Relaxed structures from a DFT study of interstitial N at the intrinsic stacking fault on (111) in Ru (Fm-3m)

They can include metastable forms, forms that only their symmetry keeps from distorting, and reference structures, such as a clean host or a free molecule. Many lattices were held, and may come from another functional. Learned potentials proposed many of the starting structures, and made any amorphous part.

A periodic cell with the fault and a point defect at one site (1 N and 132 Ru atoms), relaxed in r2SCAN:
133
Lattice="8.0307 -4.6366 0 0 9.2731 0 0 0 23.9451" pbc="T T T"
Ru 6.692 -2.319 0.038
Ru 0 0.002 0.041
Ru 2.677 0 0.041
Ru 5.354 0.002 0.041
Ru 1.337 2.317 0.041
Ru 4.017 2.317 0.041
Ru 6.692 2.318 0.038
Ru 0 4.636 0.036
Ru 2.677 4.636 0.038
Ru 5.354 4.636 0.036
Ru 1.34 6.953 0.041
Ru 4.014 6.953 0.041
Ru 5.353 -3.09 2.222
Ru 1.339 -0.773 2.219
Ru 4.015 -0.773 2.219
Ru 6.691 -0.773 2.222
Ru 0 1.545 2.212
Ru 2.677 1.545 2.219
Ru 5.354 1.545 2.212
Ru 1.34 3.862 2.222
Ru 4.014 3.862 2.222
Ru 6.694 3.863 2.222
Ru 0.001 6.184 2.222
Ru 2.677 6.182 2.212
Ru 5.354 -1.546 4.398
Ru 8.019 -1.538 4.401
Ru 1.335 0.775 4.401
Ru 4.019 0.775 4.401
Ru 6.705 0.779 4.401
Ru 2.677 3.091 4.398
Ru 5.366 3.099 4.401
Ru 1.338 5.395 4.401
Ru 4.016 5.395 4.401
Ru 6.679 5.415 4.401
Ru 0 7.727 4.398
Ru 2.677 7.723 4.401
Ru 2.677 0 6.52
Ru 8.03 -4.618 6.588
Ru 6.705 -2.326 6.574
Ru 5.355 0.019 6.588
Ru 1.322 2.309 6.588
Ru 4.032 2.309 6.588
Ru 6.679 2.311 6.574
Ru 0 4.636 6.57
Ru 5.354 4.636 6.57
Ru 2.677 4.651 6.574
Ru 1.354 6.944 6.588
Ru 4 6.944 6.588
Ru 4.124 -0.836 8.689
Ru 2.677 1.67 8.689
Ru 1.23 8.437 8.689
Ru 5.356 -3.088 8.813
Ru 7.987 -3.066 8.772
Ru 6.691 -0.777 8.813
Ru 8.029 1.549 8.813
Ru 5.398 1.57 8.772
Ru 1.343 3.864 8.813
Ru 4.011 3.864 8.813
Ru 6.694 3.86 8.813
Ru 2.677 6.131 8.772
N 2.677 0 9.705
Ru 6.703 -3.863 10.974
Ru 5.372 -1.556 10.988
Ru 1.282 0.805 11.018
Ru 4.072 0.805 11.018
Ru 6.682 0.773 10.974
Ru 0.005 3.081 10.974
Ru 2.677 3.112 10.988
Ru 5.349 3.081 10.974
Ru 8.012 3.08 10.988
Ru 1.344 5.418 10.974
Ru 4.009 5.418 10.974
Ru 2.677 7.662 11.018
Ru 8.018 -3.084 13.115
Ru 4.024 -0.778 13.106
Ru 6.695 -0.773 13.09
Ru 8.029 1.543 13.09
Ru 2.677 1.555 13.106
Ru 5.367 1.553 13.115
Ru 1.337 3.866 13.09
Ru 4.016 3.866 13.09
Ru 6.69 3.863 13.09
Ru 2.677 6.167 13.115
Ru 5.355 6.18 13.09
Ru 1.33 8.495 13.106
Ru 2.677 -1.545 15.244
Ru 1.34 0.772 15.244
Ru 4.014 0.772 15.244
Ru 5.358 -1.548 15.254
Ru 6.693 0.766 15.251
Ru 0.005 3.094 15.251
Ru 2.677 3.095 15.254
Ru 5.349 3.094 15.251
Ru 8.027 3.089 15.254
Ru 1.333 5.412 15.251
Ru 4.021 5.412 15.251
Ru 6.692 5.403 15.251
Ru 4.019 -2.318 17.454
Ru 6.693 -2.319 17.458
Ru 2.677 0 17.451
Ru 5.355 -0.004 17.454
Ru 1.341 2.321 17.454
Ru 4.013 2.321 17.454
Ru 6.692 2.318 17.458
Ru 0 4.636 17.459
Ru 2.677 4.637 17.458
Ru 5.354 4.636 17.459
Ru 8.03 4.633 17.454
Ru 1.335 6.955 17.454
Ru 5.354 -3.091 19.619
Ru 1.34 -0.772 19.622
Ru 4.014 -0.772 19.622
Ru 6.692 -0.774 19.619
Ru 0 1.545 19.62
Ru 2.677 1.543 19.622
Ru 5.354 1.545 19.62
Ru 1.339 3.864 19.619
Ru 4.015 3.864 19.619
Ru 6.693 3.863 19.619
Ru 0 6.182 19.619
Ru 2.677 6.182 19.62
Ru 2.677 -1.546 21.804
Ru 5.354 -1.546 21.804
Ru 1.339 0.772 21.804
Ru 4.015 0.772 21.804
Ru 6.693 0.772 21.807
Ru 0 3.092 21.807
Ru 2.677 3.09 21.804
Ru 5.354 3.092 21.807
Ru 1.338 5.408 21.807
Ru 4.016 5.408 21.807
Ru 6.691 5.409 21.807
Ru 0 7.728 21.804

A periodic cell with the fault and a point defect at one site (1 N and 132 Ru atoms), relaxed in r2SCAN:
133
Lattice="8.0307 -4.6366 0 0 9.2731 0 0 0 23.9451" pbc="T T T"
Ru 4.015 -2.318 0.045
Ru 6.692 -2.318 0.045
Ru 0 0 0.045
Ru 2.677 0 0.045
Ru 5.354 0 0.045
Ru 1.338 2.318 0.045
Ru 4.015 2.318 0.045
Ru 6.692 2.318 0.045
Ru 0 4.637 0.045
Ru 2.677 4.637 0.045
Ru 5.354 4.636 0.045
Ru 1.338 6.955 0.045
Ru 5.354 -3.091 2.223
Ru 1.338 -0.773 2.226
Ru 4.015 -0.772 2.223
Ru 6.692 -0.773 2.226
Ru 0 1.546 2.224
Ru 2.677 1.546 2.224
Ru 5.353 1.545 2.223
Ru 1.338 3.863 2.224
Ru 4.015 3.864 2.226
Ru 6.692 3.864 2.223
Ru 0 6.182 2.223
Ru 2.676 6.182 2.223
Ru 6.694 -3.863 4.403
Ru 5.352 -1.544 4.406
Ru 8.03 -1.545 4.407
Ru 1.338 0.772 4.407
Ru 4.014 0.774 4.403
Ru 6.69 0.773 4.406
Ru 2.677 3.091 4.407
Ru 5.355 3.093 4.406
Ru 1.338 5.407 4.403
Ru 4.018 5.409 4.406
Ru 0.001 7.725 4.406
Ru 2.676 7.725 4.406
Ru 4.015 -2.318 6.579
Ru 6.691 -2.317 6.581
Ru 2.676 -0.001 6.581
Ru 5.347 0.004 6.572
Ru 8.029 0 6.581
Ru 1.338 2.318 6.58
Ru 4.016 2.32 6.581
Ru 6.692 2.318 6.579
Ru 2.678 4.636 6.581
Ru 5.361 4.641 6.572
Ru 1.338 6.947 6.572
Ru 0.001 9.272 6.581
Ru 8.015 -3.1 8.765
Ru 4.02 -0.774 8.781
Ru 6.684 -0.768 8.758
Ru 2.692 1.537 8.765
Ru 5.357 1.542 8.781
Ru 1.338 3.881 8.765
Ru 4.024 3.869 8.758
Ru 6.687 3.862 8.781
Ru 0.001 6.187 8.781
Ru 2.676 6.187 8.781
Ru 5.35 6.179 8.781
Ru 1.338 8.49 8.758
Ru 7.937 -1.492 10.903
Ru 1.338 0.665 10.903
Ru 4.046 0.755 10.929
Ru 2.77 3.145 10.903
Ru 1.338 5.444 10.929
Ru 6.662 5.392 10.929
Ru 5.36 -1.538 10.962
Ru 6.689 0.764 10.962
Ru 5.347 3.098 10.962
Ru 4.018 5.4 10.962
Ru 0.009 7.729 10.962
Ru 2.667 7.729 10.962
N 1.338 2.318 12.017
Ru 7.937 -3.145 13.131
Ru 4.018 -0.764 13.072
Ru 6.662 -0.755 13.105
Ru 2.77 1.492 13.131
Ru 5.347 1.538 13.072
Ru 4.046 3.881 13.105
Ru 6.689 3.873 13.072
Ru 1.338 3.971 13.131
Ru 0.009 6.18 13.072
Ru 2.667 6.18 13.072
Ru 5.36 6.175 13.072
Ru 1.338 8.465 13.105
Ru 5.35 -1.542 15.253
Ru 8.015 -1.537 15.269
Ru 1.338 0.755 15.269
Ru 4.024 0.768 15.276
Ru 6.687 0.774 15.253
Ru 2.692 3.1 15.269
Ru 5.357 3.094 15.253
Ru 1.338 5.419 15.276
Ru 4.02 5.411 15.253
Ru 6.684 5.404 15.276
Ru 0.001 7.723 15.253
Ru 2.676 7.723 15.253
Ru 4.015 -2.318 17.456
Ru 6.691 -2.32 17.453
Ru 2.678 0 17.453
Ru 5.361 -0.004 17.463
Ru 1.338 2.318 17.454
Ru 4.016 2.317 17.453
Ru 6.692 2.318 17.456
Ru 0.001 4.638 17.453
Ru 2.676 4.638 17.453
Ru 5.347 4.632 17.463
Ru 8.029 4.637 17.453
Ru 1.338 6.963 17.463
Ru 8.03 -3.092 19.627
Ru 1.338 -0.771 19.631
Ru 4.018 -0.773 19.628
Ru 6.694 -0.774 19.631
Ru 2.677 1.545 19.627
Ru 5.355 1.543 19.628
Ru 1.338 3.864 19.627
Ru 4.014 3.863 19.631
Ru 6.69 3.863 19.628
Ru 0.001 6.184 19.628
Ru 2.676 6.184 19.628
Ru 5.352 6.18 19.628
Ru 6.692 -3.864 21.809
Ru 2.676 -1.545 21.811
Ru 5.354 -1.545 21.811
Ru 1.338 0.773 21.81
Ru 4.015 0.773 21.809
Ru 6.692 0.772 21.811
Ru 0 3.091 21.81
Ru 2.677 3.091 21.81
Ru 5.353 3.091 21.811
Ru 1.338 5.409 21.809
Ru 4.015 5.409 21.811
Ru 0 7.728 21.811

A periodic cell with the fault and a point defect at one site (1 N and 132 Ru atoms), relaxed in r2SCAN:
133
Lattice="8.0307 -4.6366 0 0 9.2731 0 0 0 23.9451" pbc="T T T"
Ru 4.015 -2.317 0.035
Ru 6.692 -2.318 0.031
Ru 0 0 0.035
Ru 2.677 0 0.035
Ru 5.353 -0.001 0.035
Ru 1.339 2.318 0.035
Ru 4.016 2.318 0.031
Ru 6.693 2.32 0.035
Ru 0.001 4.635 0.035
Ru 2.676 4.635 0.035
Ru 5.356 4.636 0.035
Ru 1.339 6.954 0.031
Ru 5.345 -3.086 2.214
Ru 8.028 -3.089 2.213
Ru 4.017 -0.774 2.208
Ru 6.684 -0.768 2.214
Ru 2.68 1.547 2.213
Ru 5.363 1.55 2.214
Ru 1.339 3.865 2.208
Ru 4.024 3.869 2.214
Ru 6.691 3.863 2.208
Ru 0 6.172 2.214
Ru 2.677 6.172 2.214
Ru 1.339 8.496 2.213
Ru 6.695 -3.849 4.41
Ru 5.363 -1.551 4.391
Ru 8.019 -1.556 4.41
Ru 1.339 0.773 4.352
Ru 4.013 0.788 4.41
Ru 6.693 0.773 4.401
Ru 2.689 3.081 4.41
Ru 5.345 3.086 4.391
Ru 1.339 5.42 4.391
Ru 4.016 5.409 4.401
Ru 0.015 7.722 4.41
Ru 2.663 7.722 4.41
Ru 2.766 -0.052 6.517
Ru 1.339 2.421 6.517
Ru 7.942 4.585 6.517
Ru 4.01 -2.31 6.597
Ru 6.655 -2.297 6.57
Ru 5.344 0 6.597
Ru 4.053 2.34 6.57
Ru 6.698 2.327 6.597
Ru 0.005 4.628 6.597
Ru 2.672 4.628 6.597
Ru 5.364 4.637 6.597
Ru 1.339 6.912 6.57
N 1.339 0.773 7.668
Ru 5.371 -3.085 8.793
Ru 4.051 -0.793 8.821
Ru 6.695 -0.791 8.793
Ru 5.337 1.552 8.793
Ru 4.013 3.846 8.793
Ru 6.658 3.843 8.821
Ru 1.339 3.904 8.821
Ru 0.014 6.193 8.793
Ru 2.663 6.193 8.793
Ru 7.942 -3.04 8.861
Ru 2.766 1.597 8.861
Ru 1.339 8.397 8.861
Ru 2.682 -1.549 10.97
Ru 5.354 -1.546 10.982
Ru 1.339 0.773 11.011
Ru 4.021 0.77 10.97
Ru 6.693 0.773 10.975
Ru 0 3.096 10.97
Ru 2.677 3.096 10.97
Ru 5.354 3.091 10.982
Ru 8.026 3.088 10.97
Ru 1.339 5.409 10.982
Ru 4.016 5.409 10.975
Ru 6.688 5.406 10.97
Ru 5.354 -3.092 13.077
Ru 8.027 -3.089 13.087
Ru 4.018 -0.774 13.096
Ru 6.693 -0.773 13.077
Ru 2.681 1.547 13.087
Ru 5.354 1.544 13.077
Ru 1.339 3.866 13.096
Ru 4.015 3.864 13.077
Ru 6.691 3.862 13.096
Ru 0 6.182 13.077
Ru 2.678 6.182 13.077
Ru 1.339 8.496 13.087
Ru 2.68 -1.545 15.239
Ru 5.35 -1.543 15.245
Ru 1.339 0.773 15.248
Ru 4.017 0.77 15.239
Ru 6.693 0.773 15.243
Ru 0.002 3.093 15.239
Ru 2.676 3.093 15.239
Ru 5.359 3.093 15.245
Ru 8.028 3.091 15.239
Ru 1.339 5.404 15.245
Ru 4.016 5.409 15.243
Ru 6.692 5.407 15.239
Ru 4.018 -2.32 17.443
Ru 6.693 -2.319 17.446
Ru 0.004 0.002 17.447
Ru 2.674 0.002 17.447
Ru 5.357 -0.001 17.443
Ru 1.339 2.314 17.447
Ru 4.015 2.318 17.446
Ru 6.69 2.316 17.443
Ru 0 4.639 17.443
Ru 2.678 4.639 17.443
Ru 5.351 4.635 17.443
Ru 1.339 6.955 17.446
Ru 5.354 -3.092 19.614
Ru 1.339 -0.774 19.612
Ru 4.016 -0.773 19.613
Ru 6.693 -0.772 19.614
Ru 0 1.546 19.612
Ru 2.678 1.546 19.612
Ru 5.355 1.545 19.614
Ru 1.339 3.864 19.613
Ru 4.016 3.864 19.614
Ru 6.693 3.864 19.613
Ru 0 6.182 19.614
Ru 2.678 6.182 19.614
Ru 6.693 -3.864 21.801
Ru 2.677 -1.546 21.801
Ru 5.354 -1.546 21.8
Ru 1.339 0.773 21.799
Ru 4.016 0.773 21.801
Ru 6.693 0.773 21.795
Ru 0 3.091 21.801
Ru 2.677 3.091 21.801
Ru 5.354 3.091 21.8
Ru 1.339 5.409 21.8
Ru 4.016 5.409 21.795
Ru 0 7.727 21.801

A periodic cell with the fault and a point defect at one site (1 N and 132 Ru atoms), relaxed in r2SCAN:
133
Lattice="8.0307 -4.6366 0 0 9.2731 0 0 0 23.9451" pbc="T T T"
Ru 6.656 -2.297 0.022
Ru 4.052 2.34 0.022
Ru 1.339 6.912 0.022
Ru 4.01 -2.308 0.053
Ru 5.343 0 0.053
Ru 6.698 2.328 0.053
Ru 0.006 4.627 0.053
Ru 2.671 4.627 0.053
Ru 5.365 4.636 0.053
N 1.339 0.773 1.14
Ru 5.368 -3.089 2.223
Ru 6.698 -0.786 2.223
Ru 5.34 1.548 2.223
Ru 4.011 3.851 2.223
Ru 0.009 6.193 2.223
Ru 2.668 6.193 2.223
Ru 7.942 -3.039 2.308
Ru 4.053 -0.794 2.253
Ru 2.766 1.597 2.308
Ru 6.656 3.843 2.253
Ru 1.339 3.907 2.253
Ru 1.339 8.397 2.308
Ru 2.689 -1.535 4.426
Ru 5.339 -1.537 4.445
Ru 4.013 0.757 4.426
Ru 6.693 0.773 4.439
Ru 0.015 3.097 4.426
Ru 2.663 3.097 4.426
Ru 5.369 3.1 4.445
Ru 8.019 3.101 4.426
Ru 1.339 5.392 4.445
Ru 4.016 5.409 4.439
Ru 6.695 5.394 4.426
Ru 1.339 0.773 4.484
Ru 4.024 -2.323 6.607
Ru 6.691 -2.317 6.612
Ru 2.68 -0.001 6.608
Ru 5.363 -0.005 6.607
Ru 1.339 2.321 6.608
Ru 4.017 2.319 6.612
Ru 6.684 2.313 6.607
Ru 0 4.647 6.607
Ru 2.677 4.647 6.607
Ru 5.345 4.632 6.607
Ru 8.028 4.635 6.608
Ru 1.339 6.953 6.612
Ru 5.356 -3.09 8.809
Ru 1.339 -0.773 8.81
Ru 4.016 -0.773 8.814
Ru 6.693 -0.774 8.809
Ru 0 1.546 8.81
Ru 2.678 1.546 8.81
Ru 5.353 1.546 8.809
Ru 1.339 3.864 8.814
Ru 4.016 3.862 8.809
Ru 6.693 3.864 8.814
Ru 0.002 6.183 8.809
Ru 2.676 6.183 8.809
Ru 2.679 -1.545 10.969
Ru 5.354 -1.545 10.97
Ru 1.339 0.773 10.97
Ru 4.016 0.771 10.969
Ru 6.693 0.773 10.974
Ru 0.001 3.092 10.969
Ru 2.676 3.092 10.969
Ru 5.354 3.091 10.97
Ru 8.03 3.092 10.969
Ru 1.339 5.409 10.97
Ru 4.016 5.409 10.974
Ru 6.692 5.408 10.969
Ru 5.354 -3.091 13.074
Ru 1.339 -0.772 13.073
Ru 4.015 -0.772 13.073
Ru 6.693 -0.773 13.074
Ru 0 1.545 13.073
Ru 2.677 1.545 13.073
Ru 5.354 1.545 13.074
Ru 1.339 3.863 13.073
Ru 4.015 3.864 13.074
Ru 6.693 3.864 13.073
Ru 0 6.182 13.074
Ru 2.677 6.182 13.074
Ru 6.693 -3.862 15.232
Ru 5.353 -1.545 15.231
Ru 8.03 -1.546 15.232
Ru 1.339 0.773 15.235
Ru 4.016 0.774 15.232
Ru 6.693 0.773 15.231
Ru 2.678 3.09 15.232
Ru 5.355 3.092 15.231
Ru 1.339 5.408 15.231
Ru 4.016 5.409 15.231
Ru 0.001 7.727 15.232
Ru 2.676 7.727 15.232
Ru 4.015 -2.317 17.435
Ru 6.692 -2.318 17.429
Ru 0 0 17.435
Ru 2.677 0 17.435
Ru 5.353 0 17.435
Ru 1.339 2.318 17.435
Ru 4.016 2.319 17.429
Ru 6.693 2.319 17.435
Ru 0.001 4.636 17.435
Ru 2.676 4.636 17.435
Ru 5.355 4.636 17.435
Ru 1.339 6.954 17.429
Ru 5.345 -3.085 19.602
Ru 8.029 -3.09 19.602
Ru 4.016 -0.773 19.6
Ru 6.683 -0.767 19.602
Ru 2.679 1.546 19.602
Ru 5.364 1.551 19.602
Ru 1.339 3.864 19.6
Ru 4.025 3.869 19.602
Ru 6.693 3.864 19.6
Ru 0 6.171 19.602
Ru 2.677 6.171 19.602
Ru 1.339 8.499 19.602
Ru 1.339 0.773 21.746
Ru 6.694 -3.849 21.802
Ru 5.368 -1.554 21.781
Ru 8.019 -1.554 21.802
Ru 4.014 0.788 21.802
Ru 6.693 0.773 21.789
Ru 2.689 3.082 21.802
Ru 5.34 3.083 21.781
Ru 1.339 5.426 21.781
Ru 4.016 5.409 21.789
Ru 0.014 7.721 21.802
Ru 2.664 7.721 21.802
Ru 2.765 -0.051 23.911
Ru 1.339 2.42 23.911
Ru 7.943 4.586 23.911
